Relaxed crystal structures

MgCu2 (Fd-3m), relaxed in PBE:
{"group": "Fd-3m", "origin": 2, "cell": {"a": 7.042}, "sites": [["Mg", "8a", 0.125, 0.125, 0.125], ["Cu", "16d", 0.5, 0.5, 0.5]]}

RbPt2 (Fd-3m), relaxed in PBE:
{"group": "Fd-3m", "origin": 2, "cell": {"a": 7.966}, "sites": [["Rb", "8a", 0.125, 0.125, 0.125], ["Pt", "16d", 0.5, 0.5, 0.5]]}

BaAl2 (Fd-3m), relaxed in PBE:
{"group": "Fd-3m", "origin": 2, "cell": {"a": 8.506}, "sites": [["Ba", "8a", 0.125, 0.125, 0.125], ["Al", "16d", 0.5, 0.5, 0.5]]}

CaAl2 (Fd-3m), relaxed in PBE:
{"group": "Fd-3m", "origin": 2, "cell": {"a": 8.013}, "sites": [["Ca", "8a", 0.125, 0.125, 0.125], ["Al", "16d", 0.5, 0.5, 0.5]]}

SrAl2 (Fd-3m), relaxed in PBE:
{"group": "Fd-3m", "origin": 2, "cell": {"a": 8.286}, "sites": [["Sr", "8a", 0.125, 0.125, 0.125], ["Al", "16d", 0.5, 0.5, 0.5]]}

BaIr2 (Fd-3m), relaxed in PBE:
{"group": "Fd-3m", "origin": 2, "cell": {"a": 7.908}, "sites": [["Ba", "8a", 0.125, 0.125, 0.125], ["Ir", "16d", 0.5, 0.5, 0.5]]}

LaIr2 (Fd-3m), relaxed in PBE:
{"group": "Fd-3m", "origin": 2, "cell": {"a": 7.738}, "sites": [["La", "8a", 0.125, 0.125, 0.125], ["Ir", "16d", 0.5, 0.5, 0.5]]}
